Relaxed structures: Fm-3m CsH(110) on Fm-3m CaF2(110)

3 cells of CsH(110) on 4 of CaF2(110), with [1-1-2] along [1-10]; the film is strained by −0.8% and −0.8% in the plane and +0.6% along its normal. The learned potential PET-MAD placed the film on the substrate, for up to three pairs of terminations. DFT then relaxed up to 6 Å on each side of the interface, with the rest of the substrate held and the rest of the film rigid, and the same atoms of each slab alone.

The interface (40 Ca, 27 Cs, 80 F and 27 H atoms), relaxed in r2SCAN+rVV10:
174
Lattice="7.6747 0 0 0 10.8537 0 0 0 51.2" pbc="T T F"
F 0.003 1.426 6.655
F 3.84 1.426 6.655
F 0.003 4 6.663
F 3.841 4 6.663
F 0.003 6.853 6.655
F 3.84 6.853 6.655
F 0.003 9.427 6.663
F 3.841 9.427 6.663
Ca 1.921 2.713 6.843
Ca 5.759 2.713 6.843
Ca 1.921 8.14 6.843
Ca 5.759 8.14 6.843
Ca 0.001 0 8.514
Ca 3.839 0 8.514
Ca 0.001 5.427 8.514
Ca 3.839 5.427 8.514
F 1.921 1.349 8.617
F 5.758 1.349 8.617
F 1.921 4.078 8.619
F 5.758 4.078 8.619
F 1.921 6.775 8.617
F 5.758 6.775 8.617
F 1.921 9.505 8.619
F 5.758 9.505 8.619
F 0.001 1.355 10.501
F 3.839 1.355 10.501
Ca 1.919 2.713 10.536
Ca 5.757 2.713 10.536
F 0.001 4.071 10.502
F 3.839 4.071 10.502
F 0.001 6.782 10.501
F 3.839 6.782 10.501
Ca 1.919 8.14 10.536
Ca 5.757 8.14 10.536
F 0.001 9.498 10.502
F 3.839 9.498 10.502
Ca 0 0 12.431
Ca 3.837 0 12.431
F 1.919 1.357 12.431
F 5.756 1.357 12.431
F 1.919 4.07 12.431
F 5.756 4.07 12.431
Ca 0 5.427 12.431
Ca 3.837 5.427 12.431
F 1.919 6.784 12.431
F 5.756 6.784 12.431
F 1.919 9.497 12.431
F 5.756 9.497 12.431
F 0 1.357 14.349
F 3.837 1.357 14.349
Ca 1.919 2.713 14.349
Ca 5.756 2.713 14.349
F 0 4.07 14.349
F 3.837 4.07 14.349
F 0 6.784 14.349
F 3.837 6.784 14.349
Ca 1.919 8.14 14.349
Ca 5.756 8.14 14.349
F 0 9.497 14.349
F 3.837 9.497 14.349
Ca 0 0 16.268
Ca 3.837 0 16.268
F 1.919 1.357 16.268
F 5.756 1.357 16.268
F 1.919 4.07 16.268
F 5.756 4.07 16.268
Ca 0 5.427 16.268
Ca 3.837 5.427 16.268
F 1.919 6.784 16.268
F 5.756 6.784 16.268
F 1.919 9.497 16.268
F 5.756 9.497 16.268
F 0 1.357 18.187
F 3.837 1.357 18.187
Ca 1.919 2.713 18.187
Ca 5.756 2.713 18.187
F 0 4.07 18.187
F 3.837 4.07 18.187
F 0 6.784 18.187
F 3.837 6.784 18.187
Ca 1.919 8.14 18.187
Ca 5.756 8.14 18.187
F 0 9.497 18.187
F 3.837 9.497 18.187
Ca 3.84 5.426 20.046
Ca 0.001 10.844 20.046
F 1.94 1.352 20.103
F 5.747 1.351 20.108
F 1.897 4.071 20.102
F 5.776 4.066 20.108
Ca 7.67 5.43 20.12
F 1.903 6.783 20.113
F 5.767 6.784 20.111
F 1.936 9.492 20.115
F 5.747 9.49 20.111
Ca 3.844 10.846 20.114
F 0.012 1.358 21.923
F 3.839 4.033 21.907
F 3.837 6.782 21.94
F 0.001 9.465 21.941
Ca 1.914 2.714 22.044
F 3.853 1.365 22.058
Ca 5.772 2.701 22.084
F 7.669 4.064 22.069
F 7.661 6.784 22.073
Ca 1.924 8.125 22.088
Ca 5.751 8.127 22.094
F 3.853 9.491 22.062
Ca 3.835 5.368 23.669
Ca 0.042 10.835 23.67
Ca 3.863 0.044 23.925
F 1.856 1.319 23.925
F 1.985 4.081 23.927
F 1.989 6.701 23.944
F 1.909 9.537 23.949
F 5.893 1.301 23.974
F 5.652 4.074 23.954
Ca 7.631 5.418 23.967
F 5.639 6.73 23.973
F 5.818 9.532 23.989
H 3.894 0.298 26.195
H 7.58 5.014 26.163
Cs 3.517 7.709 26.307
Cs 1.844 2.716 26.504
Cs 6.658 9.921 26.886
Cs 5.647 3.05 27.353
H 1.291 8.657 27.526
H 3.267 4.84 28.134
H 0.198 1.294 28.577
Cs 0.371 6.346 28.845
H 5.327 8.376 28.828
Cs 2.916 10.349 29.101
Cs 4.291 6.396 30.915
Cs 1.692 2.931 31.006
H 1.716 8.295 31.049
Cs 6.819 10.171 31
H 4.266 1.173 31.104
H 6.871 4.683 31.052
H 0.457 1.081 33.224
Cs 5.573 2.89 33.224
H 3.015 4.699 33.224
Cs 0.457 6.508 33.224
H 5.573 8.317 33.224
Cs 3.015 10.126 33.224
H 4.294 1.081 35.469
Cs 1.736 2.89 35.469
H 6.852 4.699 35.469
Cs 4.294 6.508 35.469
H 1.736 8.317 35.469
Cs 6.852 10.126 35.469
H 0.457 1.081 37.715
Cs 5.573 2.89 37.715
H 3.015 4.699 37.715
Cs 0.457 6.508 37.715
H 5.573 8.317 37.715
Cs 3.015 10.126 37.715
H 4.294 1.081 39.96
Cs 1.736 2.89 39.96
H 6.852 4.699 39.96
Cs 4.294 6.508 39.96
H 1.736 8.317 39.96
Cs 6.852 10.126 39.96
Cs 5.585 2.9 42.209
Cs 0.468 6.518 42.209
Cs 3.027 10.136 42.209
H 0.449 1.073 42.343
H 3.008 4.691 42.343
H 5.566 8.309 42.343
H 4.301 1.1 44.271
H 6.859 4.718 44.271
H 1.743 8.336 44.271
Cs 1.735 2.888 44.454
Cs 4.293 6.506 44.454
Cs 6.852 10.124 44.454

The strained slab of Fm-3m CsH(110) alone (27 Cs and 27 H atoms), relaxed in r2SCAN+rVV10:
54
Lattice="7.6747 0 0 0 10.8537 0 0 0 32" pbc="T T F"
Cs 1.812 2.847 7.019
Cs 4.379 6.452 7.013
Cs 6.934 10.076 7.01
H 4.377 1.04 7.231
H 6.936 4.662 7.236
H 1.823 8.27 7.217
H 0.525 1.026 9.103
H 3.085 4.643 9.126
H 5.651 8.263 9.104
Cs 5.666 2.852 9.297
Cs 0.546 6.472 9.295
Cs 3.092 10.073 9.286
Cs 1.825 2.837 11.505
Cs 4.383 6.475 11.498
Cs 6.937 10.084 11.489
H 4.372 1.02 11.591
H 6.933 4.645 11.594
H 1.807 8.266 11.595
H 0.535 1.033 13.759
Cs 5.651 2.842 13.759
H 3.093 4.651 13.759
Cs 0.535 6.46 13.759
H 5.651 8.269 13.759
Cs 3.093 10.078 13.759
H 4.372 1.033 16.005
Cs 1.814 2.842 16.005
H 6.931 4.651 16.005
Cs 4.372 6.46 16.005
H 1.814 8.269 16.005
Cs 6.931 10.078 16.005
H 0.535 1.033 18.25
Cs 5.651 2.842 18.25
H 3.093 4.651 18.25
Cs 0.535 6.46 18.25
H 5.651 8.269 18.25
Cs 3.093 10.078 18.25
H 4.372 1.033 20.496
Cs 1.814 2.842 20.496
H 6.931 4.651 20.496
Cs 4.372 6.46 20.496
H 1.814 8.269 20.496
Cs 6.931 10.078 20.496
Cs 5.663 2.852 22.745
Cs 0.546 6.47 22.745
Cs 3.105 10.088 22.745
H 0.527 1.025 22.878
H 3.086 4.643 22.878
H 5.644 8.261 22.878
H 4.379 1.052 24.806
H 6.938 4.67 24.806
H 1.821 8.288 24.806
Cs 1.813 2.84 24.99
Cs 4.372 6.458 24.99
Cs 6.93 10.076 24.99
